Relaxed point defects in YCsO2 (P63/mmc)

Each is one defect in a periodic cell, named by the atoms that it adds and removes. Nearby atoms may have rearranged, and its site needn't be the most stable one. Unless it was free, the lattice is the bulk crystal's, which may come from another functional.

Y in place of one O atom (Cs18O35Y19, charge -1), loosely relaxed in r2SCAN:
72
Lattice="10.6029 0 0 5.3015 9.1824 0 0 0 13.6571" pbc="T T T"
Y 12.36 9.174 0.026
O 3.476 2.078 0.925
O 12.378 4.999 0.921
O 7.035 2.061 1.081
O 5.285 5.086 1.056
O 8.812 5.114 1.075
O 7.075 8.129 1.07
O 10.571 8.141 1.085
O 14.134 8.118 1.083
Y 1.797 3.034 1.938
Cs 5.143 1.061 3.387
Cs 7.046 4.061 3.417
Cs 12.321 6.992 3.393
Cs 5.286 7.114 3.41
Cs 8.797 7.12 3.388
Cs 8.723 0.931 3.507
Cs 1.656 0.813 3.819
Cs 10.389 4.102 3.788
Cs 3.67 4.179 3.782
O 7.043 2.041 5.746
O 10.565 8.14 5.728
O 14.123 8.138 5.749
O 3.523 2.023 5.805
O 10.55 2.016 5.795
O 5.317 5.107 5.832
O 8.781 5.101 5.805
O 12.345 5.102 5.803
O 7.042 8.109 5.814
Y 12.336 9.165 6.826
Y 5.295 3.044 6.872
Y 8.784 3.041 6.888
Y 12.353 3.053 6.858
Y 7.05 6.11 6.893
Y 10.577 6.13 6.874
Y 14.119 6.13 6.871
Y 15.859 9.147 6.891
Y 8.829 9.16 6.872
O 1.745 1.009 7.983
O 5.301 0.992 7.977
O 8.794 0.996 7.981
O 7.054 4.041 8.023
O 3.515 4.072 7.986
O 10.579 4.072 7.981
O 8.844 7.146 8.013
O 5.258 7.153 8.025
O 12.347 7.162 7.975
Cs 3.571 2.026 10.101
Cs 10.529 2.017 10.102
Cs 12.362 5.152 10.097
Cs 5.308 5.117 10.228
Cs 8.804 5.109 10.227
Cs 7.058 8.153 10.223
Cs 7.057 2.023 10.266
Cs 10.583 8.155 10.264
Cs 14.119 8.166 10.275
O 1.72 0.893 12.382
O 3.639 4.14 12.351
O 10.466 4.117 12.368
O 5.305 0.998 12.519
O 7.075 4.067 12.516
O 5.294 7.146 12.52
O 8.829 7.136 12.509
O 12.354 7.148 12.524
O 8.878 1.043 12.606
Y 12.339 3.053 12.823
Y 5.291 3.066 13.602
Y 8.767 3.098 13.638
Y 3.535 6.1 13.611
Y 7.056 6.113 13.64
Y 10.574 6.111 13.615
Y 5.303 9.101 13.636
Y 8.818 9.153 13.614

Y in place of one O atom (Cs18O35Y19, charge -3), relaxed in r2SCAN:
72
Lattice="10.6029 0 0 5.3015 9.1824 0 0 0 13.6571" pbc="T T T"
O 3.268 2.1 1.04
O 12.321 5.214 0.977
O 14.053 8.174 0.98
O 6.938 8.328 1.007
O 6.955 2.107 1.062
O 5.225 5.167 1.082
O 8.727 5.199 1.051
O 10.519 8.222 1.08
Y 11.561 1.691 1.939
Cs 3.496 4.079 3.348
Cs 8.937 7.039 3.334
Cs 5.334 7.19 3.312
Cs 5.357 1.008 3.431
Cs 8.897 0.998 3.411
Cs 7.12 4.062 3.398
Cs 12.424 7.149 3.372
Cs 10.645 4.084 3.472
Cs 2.135 0.622 4.181
O 7.099 2.02 5.765
O 5.356 5.058 5.786
O 8.848 5.062 5.772
O 12.421 5.072 5.769
O 10.634 8.144 5.753
O 14.183 8.136 5.775
O 10.634 1.989 5.861
O 3.632 2.058 5.887
O 7.062 8.027 5.984
Y 3.575 6.089 6.835
Y 10.642 6.092 6.829
Y 12.408 9.153 6.84
Y 1.807 3.049 6.874
Y 5.349 3.044 6.886
Y 8.876 3.023 6.859
Y 7.096 6.051 6.908
Y 5.305 9.134 6.936
Y 8.918 9.127 6.981
O 1.813 1 8.017
O 5.365 0.969 8.019
O 8.835 0.989 8.01
O 7.124 4.026 8.027
O 3.559 4.088 8.004
O 10.636 4.08 7.981
O 5.276 7.09 8.037
O 8.926 7.095 8.015
O 12.393 7.122 7.956
Cs 3.531 2.066 10.235
Cs 10.582 2.051 10.192
Cs 5.29 5.104 10.24
Cs 8.813 5.11 10.24
Cs 12.353 5.149 10.167
Cs 7.055 8.154 10.23
Cs 14.093 8.161 10.197
Cs 7.043 2.056 10.262
Cs 10.577 8.183 10.292
O 1.754 1.025 12.286
O 3.55 4.158 12.427
O 10.474 4.183 12.436
O 5.246 7.091 12.404
O 5.216 1.089 12.528
O 8.709 1.087 12.458
O 6.951 4.141 12.517
O 8.756 7.202 12.498
O 12.281 7.21 12.461
Y 12.303 3.227 13.313
Y 15.753 9.142 13.377
Y 3.411 0.073 13.599
Y 6.979 0.06 13.646
Y 5.22 3.125 13.632
Y 8.722 3.142 13.616
Y 6.987 6.178 13.616
Y 10.524 6.189 13.631
Y 14.06 6.171 13.587

Y in place of one O atom (Cs18O35Y19, charge +2, atomic moments summing to 0.6 μB), loosely relaxed in r2SCAN:
72
Lattice="10.6029 0 0 5.3015 9.1824 0 0 0 13.6571" pbc="T T T"
O 3.524 2.019 1.023
O 7.05 2.024 1.02
O 8.706 5.001 1.026
O 10.582 8.142 1.038
O 12.474 4.984 1.08
O 5.287 5.077 1.068
O 7.042 8.121 1.071
O 14.126 8.122 1.074
Y 10.589 4.154 1.537
Cs 5.317 0.994 3.44
Cs 3.549 4.035 3.427
Cs 7.119 4.035 3.432
Cs 8.855 7.097 3.399
Cs 12.376 7.105 3.408
Cs 1.766 1.024 3.489
Cs 8.861 1.008 3.496
Cs 5.319 7.111 3.478
Cs 10.653 4.169 4.34
O 3.53 2.017 5.734
O 7.097 2.014 5.733
O 5.318 5.075 5.739
O 7.074 8.125 5.745
O 10.617 8.105 5.725
O 14.162 8.123 5.749
O 10.607 1.967 5.846
O 8.778 5.074 5.855
O 12.469 5.083 5.873
Y 5.318 3.032 6.825
Y 8.847 9.146 6.826
Y 12.388 9.144 6.83
Y 3.576 6.104 6.873
Y 7.063 6.102 6.866
Y 5.318 9.134 6.872
Y 1.839 3 6.966
Y 8.801 2.999 6.957
Y 10.619 6.156 6.958
O 5.316 0.985 7.938
O 1.807 0.981 8.011
O 8.827 0.978 8.012
O 3.578 4.025 8.02
O 7.059 4.032 8.013
O 10.619 4.059 8.009
O 5.32 7.116 8.006
O 8.862 7.133 8.006
O 12.372 7.137 8.011
Cs 7.032 1.988 10.136
Cs 3.564 1.987 10.15
Cs 10.595 2 10.192
Cs 5.294 5.081 10.203
Cs 8.816 5.077 10.165
Cs 12.375 5.08 10.178
Cs 7.062 8.126 10.202
Cs 14.13 8.125 10.208
Cs 10.597 8.168 10.16
O 3.575 4.069 12.439
O 6.983 4.06 12.426
O 1.729 0.959 12.494
O 5.285 0.987 12.522
O 8.837 0.957 12.491
O 5.278 7.139 12.536
O 12.373 7.138 12.482
O 8.791 7.15 12.467
O 10.591 4.056 12.757
Y 8.589 2.955 13.346
Y 1.976 2.948 13.359
Y 10.57 6.344 13.382
Y 5.284 3.03 13.629
Y 3.553 6.104 13.633
Y 7.007 6.106 13.629
Y 5.28 9.069 13.618
Y 8.808 9.17 13.641
Y 12.357 9.168 13.64

Y in place of one O atom (Cs18O35Y19, charge +4, atomic moments summing to 0.8 μB), loosely relaxed in r2SCAN:
72
Lattice="10.6029 0 0 5.3015 9.1824 0 0 0 13.6571" pbc="T T T"
Y 1.963 3.02 0.082
Y 8.639 3.019 0.084
Y 10.605 6.375 0.098
O 10.603 2.111 0.939
O 8.923 5.079 0.931
O 12.289 5.082 0.935
O 5.301 5.172 1.047
O 3.534 2.068 1.13
O 7.067 2.068 1.133
O 7.109 8.186 1.134
O 10.605 8.249 1.122
O 14.115 8.196 1.115
Y 10.613 0.04 1.558
Cs 5.304 1.082 3.388
Cs 10.608 4.133 3.367
Cs 3.541 4.153 3.405
Cs 7.072 4.155 3.406
Cs 8.833 7.205 3.456
Cs 12.381 7.204 3.452
Cs 1.902 1.155 3.789
Cs 8.713 1.152 3.789
Cs 5.303 7.057 3.77
O 3.545 2.115 5.724
O 7.058 2.113 5.724
O 10.601 2.11 5.688
O 5.301 5.143 5.709
O 8.829 5.159 5.671
O 12.374 5.16 5.669
O 7.074 8.228 5.694
O 10.603 8.232 5.695
O 14.126 8.228 5.697
Y 3.567 0.061 6.839
Y 7.034 0.06 6.839
Y 10.602 0.058 6.818
Y 5.301 3.124 6.838
Y 8.823 3.156 6.808
Y 12.382 3.156 6.808
Y 7.084 6.165 6.821
Y 10.602 6.187 6.783
Y 14.12 6.165 6.82
O 1.752 1.088 7.926
O 5.3 1.07 7.939
O 8.853 1.087 7.931
O 10.603 4.16 7.94
O 5.301 7.211 7.917
O 8.839 7.185 7.935
O 12.366 7.182 7.937
O 3.505 4.167 7.951
O 7.097 4.167 7.952
Cs 10.599 2.155 9.865
Cs 7.138 8.176 9.949
Cs 14.055 8.177 9.95
Cs 8.817 5.16 10.14
Cs 12.378 5.159 10.136
Cs 3.549 2.099 10.192
Cs 7.043 2.1 10.189
Cs 5.296 5.147 10.191
Cs 10.597 8.222 10.25
Y 10.595 0.081 12.415
O 1.864 1.147 12.399
O 8.732 1.157 12.391
O 5.304 7.116 12.389
O 3.526 4.092 12.542
O 7.078 4.092 12.542
O 8.86 7.21 12.547
O 12.347 7.212 12.546
O 5.302 1.064 12.571
Y 3.557 0.045 13.603
Y 7.044 0.048 13.601
Y 5.302 3.127 13.615
Y 7.079 6.135 13.599
Y 14.13 6.137 13.596

Y in place of one Cs atom (Cs17O36Y19, charge +2), relaxed in r2SCAN:
72
Lattice="10.6029 0 0 5.3015 9.1824 0 0 0 13.6571" pbc="T T T"
Y 5.295 3.069 0.005
Y 7.062 6.126 0.004
Y 14.132 6.127 0.003
O 3.511 2.041 1.109
O 7.076 2.044 1.113
O 10.598 2.046 1.074
O 5.296 5.108 1.146
O 8.839 5.097 1.113
O 12.355 5.096 1.112
O 7.059 8.185 1.108
O 10.593 8.17 1.13
O 14.135 8.182 1.112
Cs 1.766 1.027 3.341
Cs 8.84 1.027 3.345
Cs 10.604 4.084 3.345
Cs 5.304 1.032 3.386
Cs 3.536 4.087 3.359
Cs 7.073 4.087 3.362
Cs 5.305 7.15 3.356
Cs 8.83 7.144 3.384
Cs 12.378 7.145 3.381
O 10.605 2.034 5.728
O 5.304 5.092 5.732
O 3.504 1.988 5.775
O 7.108 1.986 5.78
O 8.899 5.085 5.78
O 12.314 5.086 5.776
O 7.095 8.207 5.775
O 10.605 8.159 5.772
O 14.115 8.208 5.776
Y 1.819 3.081 6.737
Y 8.792 3.08 6.741
Y 5.305 9.116 6.733
Y 10.606 6.184 6.849
Y 5.305 3.064 6.863
Y 3.545 6.11 6.859
Y 7.064 6.109 6.862
Y 8.885 9.15 6.86
Y 12.322 9.147 6.857
O 3.526 4.069 7.923
O 7.084 4.069 7.925
O 5.305 7.148 7.921
O 5.305 0.999 7.96
O 8.854 7.144 7.958
O 12.359 7.144 7.958
O 1.526 1.152 8.211
O 9.097 1.154 8.219
O 10.611 3.768 8.227
Y 10.613 2.02 9.382
Cs 3.539 2.05 10.331
Cs 7.061 2.05 10.328
Cs 5.298 5.097 10.255
Cs 8.82 5.094 10.333
Cs 12.379 5.095 10.33
Cs 7.06 8.138 10.337
Cs 14.141 8.14 10.33
Cs 10.599 8.156 10.291
O 1.747 1.032 12.439
O 5.297 1.031 12.538
O 8.836 1.028 12.456
O 3.538 4.093 12.531
O 7.054 4.091 12.532
O 10.596 4.082 12.458
O 5.296 7.137 12.532
O 8.828 7.146 12.538
O 12.368 7.147 12.54
Y 3.532 0.007 13.649
Y 7.063 0.007 13.65
Y 10.596 0.02 13.602
Y 8.841 3.061 13.606
Y 12.352 3.061 13.601
Y 10.599 6.129 13.653

Y in place of one Cs atom (Cs17O36Y19, charge +1, atomic moments summing to 0.4 μB), relaxed in r2SCAN:
72
Lattice="10.6029 0 0 5.3015 9.1824 0 0 0 13.6571" pbc="T T T"
Y 5.297 3.057 0.018
Y 7.068 6.123 0.023
Y 14.13 6.123 0.019
Y 10.6 6.127 0.055
Y 8.838 9.18 0.056
Y 12.363 9.18 0.057
O 10.6 2.041 1.117
O 5.297 5.101 1.149
O 3.539 2.061 1.159
O 7.052 2.063 1.164
O 8.808 5.101 1.164
O 12.389 5.098 1.159
O 7.053 8.14 1.165
O 14.147 8.139 1.166
O 10.597 8.16 1.211
Cs 1.776 1.021 3.318
Cs 8.833 1.02 3.32
Cs 3.546 4.09 3.339
Cs 7.063 4.09 3.343
Cs 10.606 4.09 3.317
Cs 5.305 7.135 3.344
Cs 5.304 1.024 3.422
Cs 8.837 7.144 3.422
Cs 12.374 7.144 3.422
O 10.604 2.038 5.647
O 3.535 1.993 5.729
O 7.067 1.993 5.729
O 5.301 5.099 5.741
O 8.874 5.124 5.73
O 12.331 5.123 5.729
O 7.109 8.18 5.73
O 14.097 8.181 5.729
O 10.603 8.159 5.787
Y 1.846 3.105 6.629
Y 8.758 3.105 6.629
Y 5.303 9.089 6.63
Y 5.302 3.064 6.862
Y 3.54 6.117 6.862
Y 7.064 6.117 6.863
Y 10.603 6.165 6.863
Y 8.874 9.158 6.864
Y 12.334 9.159 6.863
O 3.507 4.063 7.897
O 7.097 4.063 7.897
O 5.302 7.172 7.897
O 5.303 1.006 7.957
O 1.588 1.12 8.022
O 9.017 1.122 8.019
O 10.602 3.872 8.023
O 8.849 7.147 7.963
O 12.361 7.148 7.958
Y 10.603 2.038 9.068
Cs 5.299 5.099 10.262
Cs 10.604 8.165 10.327
Cs 3.502 2.045 10.358
Cs 7.1 2.05 10.361
Cs 8.851 5.071 10.369
Cs 12.355 5.072 10.359
Cs 7.048 8.189 10.371
Cs 14.16 8.185 10.364
O 3.536 4.084 12.536
O 7.061 4.085 12.539
O 5.299 7.135 12.539
O 1.823 0.98 12.624
O 5.3 1.01 12.582
O 8.773 0.984 12.632
O 10.595 4.152 12.623
O 8.838 7.145 12.574
O 12.359 7.148 12.58
Y 10.6 0.017 13.626
Y 8.847 3.051 13.625
Y 12.35 3.05 13.618

One Cs vacancy (Cs37O76Y38, charge -1), relaxed in r2SCAN:
151
Lattice="-3.5343 -6.1216 13.6571 -12.3701 -9.1824 0 1.7671 -15.304 0" pbc="T T T"
Y -8.837 -21.42 0
Y -10.603 -18.366 0.017
Y -3.536 -18.365 0.017
Y -10.598 -12.247 -0.001
Y -7.07 -12.245 0.016
Y -3.541 -12.248 -0.001
Y -0.003 -12.246 0
Y -1.769 -9.186 0
Y -7.07 -6.115 0
Y -3.532 -6.122 -0.001
Y 0.006 -6.125 -0.001
Y -1.765 -3.062 -0.001
O -10.606 -22.449 1.122
O -8.837 -19.399 1.138
O -5.301 -19.399 1.139
O -10.615 -16.318 1.138
O -7.07 -16.325 1.128
O -3.523 -16.319 1.138
O 0.001 -16.325 1.121
O -8.848 -13.257 1.139
O -5.292 -13.258 1.139
O -1.767 -13.265 1.121
O -10.605 -10.2 1.122
O -7.069 -10.188 1.132
O -3.537 -10.2 1.122
O -0.014 -10.211 1.132
O -8.837 -7.144 1.122
O -5.299 -7.142 1.123
O -1.769 -7.144 1.124
O -3.521 -4.09 1.134
O -0.001 -4.081 1.123
Cs -8.839 -23.465 3.414
Cs -10.607 -20.41 3.421
Cs -7.071 -20.405 3.414
Cs -12.374 -17.343 3.414
Cs -8.836 -17.342 3.408
Cs -5.306 -17.346 3.414
Cs -1.766 -17.348 3.413
Cs -10.603 -14.281 3.409
Cs -7.07 -14.285 3.415
Cs -3.538 -14.287 3.404
Cs -0.001 -14.285 3.414
Cs -12.37 -11.222 3.419
Cs -8.836 -11.222 3.415
Cs -5.299 -11.223 3.42
Cs -1.769 -11.226 3.419
Cs -7.067 -8.16 3.408
Cs -3.533 -8.163 3.415
Cs -5.301 -5.104 3.421
Cs -1.765 -5.102 3.417
O -10.604 -22.447 5.699
O -7.057 -22.44 5.69
O -12.383 -19.379 5.691
O -8.826 -19.378 5.69
O -5.3 -19.386 5.707
O -1.769 -19.389 5.707
O -10.604 -16.309 5.696
O -7.07 -16.322 5.706
O -3.548 -16.334 5.697
O 0 -16.338 5.689
O -12.372 -13.263 5.706
O -8.833 -13.263 5.707
O -5.304 -13.266 5.707
O -1.779 -13.258 5.69
O -10.603 -10.215 5.689
O -7.055 -10.21 5.696
O -3.535 -10.201 5.706
O -5.298 -7.143 5.707
O -1.77 -7.139 5.706
Y -8.851 -21.434 6.848
Y -5.308 -21.429 6.83
Y -10.604 -18.366 6.811
Y -7.076 -18.369 6.827
Y -3.537 -18.367 6.831
Y 0 -18.358 6.831
Y -12.371 -15.301 6.83
Y -8.838 -15.302 6.828
Y -5.303 -15.307 6.829
Y -1.767 -15.305 6.81
Y -10.604 -12.236 6.828
Y -7.066 -12.244 6.83
Y -3.528 -12.248 6.829
Y -8.837 -9.181 6.811
Y -5.299 -9.184 6.831
Y -1.762 -9.186 6.831
Y -3.535 -6.122 6.834
Y -10.603 -24.47 6.85
Y -12.356 -21.435 6.851
O -12.4 -23.484 7.89
O -8.807 -23.483 7.889
O -10.603 -20.372 7.889
O -7.07 -20.406 7.945
O -12.369 -17.344 7.946
O -8.839 -17.344 7.944
O -1.769 -17.343 7.946
O -3.534 -14.288 7.945
O -12.37 -11.222 7.946
O -8.835 -11.22 7.945
O -1.767 -11.224 7.946
O -7.07 -8.165 7.946
O -3.535 -20.406 7.955
O -5.302 -17.345 7.953
O -14.137 -14.285 7.955
O -10.604 -14.284 7.953
O -7.069 -14.284 7.955
O -5.301 -11.224 7.954
O -3.536 -8.162 7.956
Cs -12.305 -25.39 10.242
Cs -8.901 -25.388 10.242
Cs -14.003 -22.45 10.241
Cs -7.205 -22.448 10.241
Cs -12.3 -19.503 10.243
Cs -8.906 -19.5 10.241
Cs -5.323 -19.395 10.242
Cs -1.754 -19.364 10.245
Cs -14.128 -16.346 10.244
Cs -10.605 -16.346 10.241
Cs -7.083 -16.345 10.24
Cs -3.516 -16.317 10.244
Cs -5.276 -13.268 10.242
Cs -12.37 -13.241 10.244
Cs -8.845 -13.242 10.24
Cs -7.085 -10.192 10.244
Cs -3.515 -10.216 10.243
Cs -5.327 -7.14 10.244
O -14.14 -26.526 12.541
O -10.604 -26.528 12.54
O -5.303 -23.47 12.54
O -14.137 -20.407 12.539
O -7.07 -20.406 12.538
O -3.535 -20.405 12.531
O -12.369 -17.346 12.54
O -8.839 -17.345 12.539
O -5.302 -17.345 12.532
O -14.138 -14.285 12.532
O -10.603 -14.285 12.531
O -7.068 -14.284 12.53
O -3.534 -14.287 12.54
O -8.835 -11.222 12.54
O -5.302 -11.224 12.532
O -3.535 -8.163 12.532
O -12.4 -23.485 12.596
O -8.808 -23.484 12.595
O -10.604 -20.372 12.595
Y -10.604 -24.471 13.636
Y -12.356 -21.435 13.634
Y -8.851 -21.435 13.634
Y -5.308 -21.43 13.654
Y -12.372 -15.302 13.655
Y -8.837 -15.303 13.655
Y -3.536 -6.122 13.654
